Relaxed structures: Pnnm FeP2(010) on I-42d CuInS2(103)

4 cells of FeP2(010) on 1 of CuInS2(103), with [001] along [010]; the film is strained by +1.4% and +1.1% in the plane and −0.3% along its normal. The learned potential PET-MAD placed the film on the substrate, for up to three pairs of terminations. DFT then relaxed up to 6 Å on each side of the interface, with the rest of the substrate held and the rest of the film rigid, and the same atoms of each slab alone.

The interface (16 Cu, 32 Fe, 16 In, 64 P and 32 S atoms), relaxed in r2SCAN+rVV10:
160
Lattice="5.4971 0 0 -2.7485 9.9401 0 0 0 60.48" pbc="T T F"
S 1.615 1.602 7.043
S -1.238 7.577 7.857
In -2.329 9.812 7.993
S 4.051 3.594 8.745
In 3.095 5.795 8.973
Cu 2.523 1.773 9.069
S 1.226 9.82 9.547
Cu -0.121 7.92 9.839
S 1.232 6.123 10.499
In -0.005 3.933 10.7
S 1.545 2.067 11.137
In -0.043 0.182 11.509
S -1.378 8.098 11.786
Cu 2.752 6.288 12.236
S 3.963 4.375 12.657
Cu 2.748 2.46 13.04
S 4.123 0.678 13.513
In 0 8.57 13.808
S 1.534 6.655 14.192
In 0 4.74 14.575
S 1.374 2.693 14.87
Cu 0 0.91 15.343
S -1.534 8.935 15.727
Cu 2.748 7.02 16.11
S -1.374 5.238 16.583
In 2.748 3.19 16.878
S 4.282 1.275 17.262
In 0 9.3 17.645
S 1.374 7.253 17.94
Cu 0 5.47 18.413
S 1.215 3.555 18.797
Cu 0 1.64 19.18
S -1.374 9.798 19.653
In 2.748 7.75 19.948
S -1.215 5.835 20.331
In 2.748 3.92 20.715
S 4.123 1.873 21.01
Cu 2.748 0.09 21.483
S 1.215 8.115 21.866
Cu 0 6.2 22.25
S 1.374 4.418 22.723
In 0 2.37 23.018
S 1.534 0.455 23.401
In 2.749 8.48 23.785
S -1.374 6.433 24.08
Cu 2.748 4.65 24.553
S 3.963 2.735 24.936
Cu 2.748 0.82 25.32
S 1.374 8.978 25.793
In -0.059 6.952 26.179
S 1.52 5.044 26.549
In -0.04 3.144 26.854
S 1.327 1.099 27.093
Cu 2.921 9.139 27.521
S -1.613 7.189 28.153
Cu 2.532 5.369 28.661
S 4.055 3.587 28.869
S 1.152 9.345 28.97
In 2.712 1.534 29.125
In -0.153 7.597 30.196
Cu 0.154 3.555 30.484
Cu 2.604 9.719 30.498
S 1.296 5.642 30.581
S 1.139 1.471 31.005
P 2.725 3.757 32.481
P 2.634 8.753 32.5
P -0.272 3.777 32.63
P -0.194 8.739 32.569
Fe 3.983 0.362 33.325
Fe 1.252 0.467 33.291
Fe 1.243 5.323 33.265
Fe 3.959 5.394 33.409
P 2.575 7.029 33.947
P -0.165 2.042 34.012
P 2.637 2.088 33.971
P -0.132 7.007 33.964
P 1.232 4.544 35.301
P -1.521 9.539 35.323
P 1.223 9.522 35.328
P 3.97 4.565 35.369
Fe -0.147 7.903 36.039
Fe 2.597 7.907 36.037
Fe -0.148 2.926 36.06
Fe 2.6 2.929 36.057
P 1.228 1.305 36.788
P 3.969 1.307 36.784
P -1.527 6.29 36.796
P 1.226 6.268 36.767
P -0.15 3.781 38.125
P 2.598 3.781 38.125
P -0.151 8.751 38.125
P 2.598 8.751 38.125
Fe 1.223 0.44 38.852
Fe 3.972 0.44 38.852
Fe 1.223 5.41 38.852
Fe 3.972 5.41 38.852
P -0.149 2.073 39.581
P 2.6 2.073 39.581
P -0.149 7.043 39.581
P 2.6 7.043 39.581
P 1.225 4.557 40.923
P 3.973 4.557 40.923
P -1.524 9.527 40.923
P 1.225 9.527 40.923
Fe -0.149 2.928 41.654
Fe 2.599 2.928 41.654
Fe -0.149 7.898 41.654
Fe 2.599 7.898 41.654
P 1.223 1.295 42.381
P 3.972 1.295 42.381
P -1.525 6.266 42.381
P 1.223 6.266 42.381
P -0.15 3.781 43.73
P 2.598 3.781 43.73
P -0.151 8.751 43.73
P 2.598 8.751 43.73
Fe 1.223 0.44 44.457
Fe 3.972 0.44 44.457
Fe 1.223 5.41 44.457
Fe 3.972 5.41 44.457
P -0.149 2.073 45.186
P 2.6 2.073 45.186
P -0.149 7.043 45.186
P 2.6 7.043 45.186
P 1.225 4.557 46.528
P 3.973 4.557 46.528
P -1.524 9.527 46.528
P 1.225 9.527 46.528
Fe -0.149 2.928 47.259
Fe 2.599 2.928 47.259
Fe -0.149 7.898 47.259
Fe 2.599 7.898 47.259
P 1.223 1.295 47.986
P 3.972 1.295 47.986
P -1.525 6.266 47.986
P 1.223 6.266 47.986
P -0.15 3.796 49.316
P 2.599 3.796 49.316
P -0.15 8.766 49.316
P 2.599 8.766 49.316
Fe 1.223 0.439 50.04
Fe 3.972 0.439 50.04
Fe 1.223 5.409 50.04
Fe 3.972 5.409 50.04
P -0.15 2.065 50.743
P 2.598 2.065 50.743
P -0.15 7.035 50.743
P 2.598 7.035 50.743
P 1.223 4.497 52.122
P 3.971 4.497 52.122
P -1.526 9.467 52.122
P 1.223 9.467 52.122
Fe -0.15 2.846 52.726
Fe 2.599 2.846 52.726
Fe -0.15 7.816 52.726
Fe 2.599 7.816 52.726
P 1.218 1.29 53.511
P 3.966 1.29 53.511
P -1.531 6.26 53.511
P 1.218 6.26 53.511

The strained slab of Pnnm FeP2(010) alone (32 Fe and 64 P atoms), relaxed in r2SCAN+rVV10:
96
Lattice="5.4971 0 0 -2.7485 9.9401 0 0 0 34.56" pbc="T T F"
P -0.266 3.774 6.696
P 2.481 3.776 6.69
P -0.268 8.745 6.693
P 2.481 8.745 6.694
Fe 1.107 0.363 7.588
Fe 3.855 0.363 7.588
Fe 1.108 5.333 7.588
Fe 3.855 5.333 7.588
P -0.267 2.061 8.165
P 2.481 2.063 8.165
P -0.267 7.032 8.164
P 2.482 7.032 8.165
P 1.108 4.526 9.556
P 3.856 4.526 9.556
P -1.642 9.496 9.556
P 1.107 9.496 9.556
Fe -0.266 2.904 10.277
Fe 2.482 2.903 10.277
Fe -0.267 7.873 10.276
Fe 2.481 7.873 10.277
P 1.107 1.279 11.004
P 3.857 1.279 11.004
P -1.642 6.249 11.004
P 1.107 6.249 11.004
P -0.267 3.748 12.35
P 2.482 3.748 12.35
P -0.267 8.718 12.35
P 2.482 8.718 12.35
Fe 1.107 0.407 13.078
Fe 3.856 0.407 13.078
Fe 1.107 5.377 13.078
Fe 3.856 5.377 13.078
P -0.265 2.039 13.807
P 2.483 2.039 13.807
P -0.265 7.009 13.807
P 2.483 7.009 13.807
P 1.108 4.524 15.149
P 3.857 4.524 15.149
P -1.64 9.494 15.149
P 1.108 9.494 15.149
Fe -0.265 2.895 15.879
Fe 2.483 2.895 15.879
Fe -0.265 7.865 15.879
Fe 2.483 7.865 15.879
P 1.107 1.262 16.606
P 3.856 1.262 16.606
P -1.642 6.232 16.606
P 1.107 6.232 16.606
P -0.267 3.748 17.955
P 2.482 3.748 17.955
P -0.267 8.718 17.955
P 2.482 8.718 17.955
Fe 1.107 0.407 18.682
Fe 3.856 0.407 18.682
Fe 1.107 5.377 18.682
Fe 3.856 5.377 18.682
P -0.265 2.039 19.411
P 2.483 2.039 19.411
P -0.265 7.009 19.411
P 2.483 7.009 19.411
P 1.108 4.524 20.753
P 3.857 4.524 20.753
P -1.64 9.494 20.753
P 1.108 9.494 20.753
Fe -0.265 2.895 21.484
Fe 2.483 2.895 21.484
Fe -0.265 7.865 21.484
Fe 2.483 7.865 21.484
P 1.107 1.262 22.211
P 3.856 1.262 22.211
P -1.642 6.232 22.211
P 1.107 6.232 22.211
P -0.266 3.763 23.542
P 2.482 3.763 23.542
P -0.266 8.733 23.542
P 2.482 8.733 23.542
Fe 1.107 0.405 24.265
Fe 3.855 0.405 24.265
Fe 1.107 5.375 24.265
Fe 3.855 5.375 24.265
P -0.267 2.032 24.968
P 2.482 2.032 24.968
P -0.267 7.002 24.968
P 2.482 7.002 24.968
P 1.106 4.464 26.347
P 3.855 4.464 26.347
P -1.642 9.434 26.347
P 1.106 9.434 26.347
Fe -0.266 2.813 26.951
Fe 2.483 2.813 26.951
Fe -0.266 7.783 26.951
Fe 2.483 7.783 26.951
P 1.102 1.257 27.736
P 3.85 1.257 27.736
P -1.647 6.227 27.736
P 1.102 6.227 27.736

The interface (16 Cu, 32 Fe, 16 In, 64 P and 32 S atoms), relaxed in r2SCAN+rVV10:
160
Lattice="5.4971 0 0 -2.7485 9.9401 0 0 0 60.48" pbc="T T F"
S 1.48 9.697 7.123
Cu 2.813 1.105 7.908
S 1.555 6.146 7.897
Cu 0.409 8.055 8.244
In 0.388 4.387 8.925
S 1.416 2.138 9.125
In 5.398 0.118 9.22
S -1.375 8.059 9.626
Cu 2.554 6.288 9.932
S 3.955 4.421 10.464
Cu 2.846 2.458 10.929
S 4.157 0.634 11.349
In -0.02 8.569 11.632
S 1.538 6.65 11.999
In 0 4.74 12.414
S 1.374 2.693 12.709
Cu 0 0.91 13.182
S -1.534 8.935 13.566
Cu 2.748 7.02 13.949
S -1.374 5.238 14.422
In 2.748 3.19 14.717
S 4.282 1.275 15.101
In 0 9.3 15.484
S 1.374 7.253 15.779
Cu 0 5.47 16.252
S 1.215 3.555 16.635
Cu 0 1.64 17.019
S -1.374 9.798 17.492
In 2.748 7.75 17.787
S -1.215 5.835 18.17
In 2.748 3.92 18.554
S 4.123 1.873 18.849
Cu 2.748 0.09 19.322
S 1.215 8.115 19.705
Cu 0 6.2 20.089
S 1.374 4.418 20.562
In 0 2.37 20.857
S 1.534 0.455 21.24
In 2.749 8.48 21.624
S -1.374 6.433 21.919
Cu 2.748 4.65 22.392
S 3.963 2.735 22.775
Cu 2.748 0.82 23.159
S 1.374 8.978 23.632
In 0 6.93 23.926
S 1.534 5.015 24.31
In 0 3.1 24.694
S 1.374 1.053 24.989
Cu 2.748 9.21 25.461
S -1.592 7.239 25.78
Cu 2.673 5.358 26.333
S 4.113 3.596 26.74
In 2.761 1.526 27.011
S 1.436 9.462 27.256
In -0.029 7.465 27.686
S 1.443 5.595 28.277
Cu -0.033 3.897 28.628
S 1.038 1.857 28.768
Cu -2.575 9.663 28.963
S -1.29 7.982 29.659
S 3.955 4.326 30.414
In 2.375 6.442 30.611
S 4.129 0.059 30.662
In 2.069 1.505 30.967
P 1.126 4.119 32.403
P -1.595 9.147 32.44
P 3.898 3.993 32.466
P 1.19 9.11 32.531
Fe -0.258 7.537 33.22
Fe 2.489 7.495 33.16
Fe -0.223 2.512 33.288
Fe 2.448 2.524 33.268
P 3.862 5.851 33.807
P 3.852 0.9 33.931
P 1.118 5.839 33.876
P 1.124 0.846 33.967
P -0.267 8.318 35.244
P 2.504 8.31 35.235
P 2.477 3.35 35.273
P -0.246 3.353 35.262
Fe 3.862 4.967 35.94
Fe 1.11 0.002 36.005
Fe 1.118 4.989 35.976
Fe 1.112 9.933 35.969
P -0.258 1.622 36.712
P 2.484 1.625 36.723
P -0.262 6.596 36.691
P 2.491 6.602 36.697
P 1.114 4.12 38.049
P 3.862 4.12 38.049
P -1.635 9.09 38.049
P 1.114 9.09 38.049
Fe -0.261 2.491 38.776
Fe 2.487 2.491 38.776
Fe -0.261 7.461 38.776
Fe 2.488 7.461 38.776
P 1.115 0.859 39.505
P 3.864 0.859 39.505
P 1.115 5.829 39.505
P 3.864 5.829 39.505
P -0.26 3.344 40.847
P 2.489 3.344 40.847
P -0.26 8.314 40.847
P 2.489 8.314 40.847
Fe 1.115 0.003 41.578
Fe 3.864 0.003 41.578
Fe 1.115 4.973 41.578
Fe 3.864 4.973 41.578
P -0.261 1.636 42.305
P 2.487 1.636 42.305
P -0.261 6.606 42.305
P 2.487 6.606 42.305
P 1.114 4.12 43.653
P 3.862 4.12 43.653
P -1.635 9.09 43.653
P 1.114 9.09 43.653
Fe -0.261 2.491 44.381
Fe 2.487 2.491 44.381
Fe -0.261 7.461 44.381
Fe 2.488 7.461 44.381
P 1.115 0.859 45.11
P 3.864 0.859 45.11
P 1.115 5.829 45.11
P 3.864 5.829 45.11
P -0.26 3.344 46.452
P 2.489 3.344 46.452
P -0.26 8.314 46.452
P 2.489 8.314 46.452
Fe 1.115 0.003 47.182
Fe 3.864 0.003 47.182
Fe 1.115 4.973 47.182
Fe 3.864 4.973 47.182
P -0.261 1.636 47.91
P 2.487 1.636 47.91
P -0.261 6.606 47.91
P 2.487 6.606 47.91
P 1.114 4.105 49.24
P 3.863 4.105 49.24
P -1.634 9.075 49.24
P 1.114 9.075 49.24
Fe -0.261 2.493 49.964
Fe 2.487 2.493 49.964
Fe -0.261 7.463 49.964
Fe 2.487 7.463 49.964
P 1.114 0.866 50.666
P 3.862 0.866 50.666
P 1.114 5.836 50.666
P 3.862 5.836 50.666
P -0.262 3.404 52.045
P 2.487 3.404 52.045
P -0.262 8.374 52.045
P 2.487 8.374 52.045
Fe 1.114 0.085 52.65
Fe 3.863 0.085 52.65
Fe 1.114 5.055 52.65
Fe 3.863 5.055 52.65
P -0.267 1.641 53.435
P 2.482 1.641 53.435
P -0.267 6.611 53.435
P 2.482 6.611 53.435
